Relaxed crystal structures

MoSe2 (R3m), relaxed in optB86b-vdW:
{"group": "R3m", "cell": {"a": 3.304, "c": 19.52}, "sites": [["Mo", "3a", 0, 0, 0], ["Se", "3a", 0, 0, 0.2476], ["Se", "3a", 0, 0, 0.4192]]}

SnSe2 (P63mc), relaxed in optB86b-vdW:
{"group": "P6_3mc", "cell": {"a": 3.856, "c": 12.198}, "sites": [["Sn", "2b", "1/3", "2/3", 0], ["Se", "2a", 0, 0, 0.3683], ["Se", "2b", "1/3", "2/3", 0.6311]]}

GeSe2 (P21/c), relaxed in optB86b-vdW:
{"group": "P2_1/c", "cell": {"a": 7.043, "b": 17.048, "c": 11.611, "beta": 91.36}, "sites": [["Ge", "4e", 0.3436, 0.155, 0.2268], ["Ge", "4e", 0.1764, 0.146, 0.7808], ["Ge", "4e", 0.8452, -0.0007, 0.6974], ["Ge", "4e", 0.6812, 0.3112, 0.2767], ["Se", "4e", 0.6807, 0.1776, 0.2132], ["Se", "4e", 0.2768, 0.0372, 0.1182], ["Se", "4e", 0.2306, 0.1161, 0.4119], ["Se", "4e", 0.1498, 0.2553, 0.1358], ["Se", "4e", 0.432, 0.3284, 0.4118], ["Se", "4e", 0.9223, 0.3485, 0.4137], ["Se", "4e", 0.6762, 0.3922, 0.1091], ["Se", "4e", 0.1838, 0.481, 0.1917]]}

MoSe2 (P-62c), relaxed in optB86b-vdW:
{"group": "P-62c", "cell": {"a": 8.731, "c": 13.613}, "sites": [["Mo", "2b", 0, 0, 0.25], ["Mo", "6h", 0.2874, 0.8579, 0.25], ["Mo", "6h", 0.7138, 0.1425, 0.25], ["Se", "4f", "1/3", "2/3", 0.1263], ["Se", "12i", 0.6196, 0.5235, 0.1265], ["Se", "12i", 0.0494, 0.8103, 0.1273]]}

SnSe2 (P-3c1), relaxed in optB86b-vdW:
{"group": "P-3c1", "cell": {"a": 10.156, "c": 13.061}, "sites": [["Sn", "2b", 0, 0, 0], ["Sn", "12g", 0.2871, 0.8574, -0.0003], ["Se", "4d", "1/3", "2/3", 0.124], ["Se", "12g", 0.6194, 0.5234, 0.1236], ["Se", "12g", 0.0523, 0.8118, 0.1221]]}

SnSe2 (P-3c1), relaxed in r2SCAN+rVV10:
{"group": "P-3c1", "cell": {"a": 10.105, "c": 13.23}, "sites": [["Sn", "2b", 0, 0, 0], ["Sn", "12g", 0.2867, 0.8574, -0.0001], ["Se", "4d", "1/3", "2/3", 0.1204], ["Se", "12g", 0.6194, 0.5234, 0.12], ["Se", "12g", 0.0509, 0.8111, 0.1188]]}

WSe2 (P-62c), relaxed in optB86b-vdW:
{"group": "P-62c", "cell": {"a": 8.728, "c": 13.685}, "sites": [["W", "2b", 0, 0, 0.25], ["W", "6h", 0.2872, 0.8577, 0.25], ["W", "6h", 0.7138, 0.1426, 0.25], ["Se", "4f", "1/3", "2/3", 0.1264], ["Se", "12i", 0.6196, 0.5236, 0.1265], ["Se", "12i", 0.0492, 0.8102, 0.1273]]}

WSe2 (P-62c), relaxed in optB86b-vdW:
{"group": "P-62c", "cell": {"a": 11.895, "c": 13.703}, "sites": [["W", "2b", 0, 0, 0.25], ["W", "6h", 0.0771, 0.3072, 0.25], ["W", "6h", 0.1545, 0.6164, 0.25], ["W", "6h", 0.3083, 0.2312, 0.25], ["W", "6h", 0.5385, 0.1539, 0.25], ["Se", "4f", "1/3", "2/3", 0.1265], ["Se", "12i", 0.4099, 0.9735, 0.1277], ["Se", "12i", 0.4875, 0.2822, 0.1267], ["Se", "12i", 0.6416, 0.8979, 0.1266], ["Se", "12i", 0.8722, 0.8201, 0.1271]]}

TaSe2 (R3m), relaxed in optB86b-vdW:
{"group": "R3m", "cell": {"a": 3.455, "c": 38.078}, "sites": [["Ta", "3a", 0, 0, 0], ["Ta", "3a", 0, 0, 0.1651], ["Se", "3a", 0, 0, 0.3773], ["Se", "3a", 0, 0, 0.2893], ["Se", "3a", 0, 0, 0.788], ["Se", "3a", 0, 0, 0.5424]]}
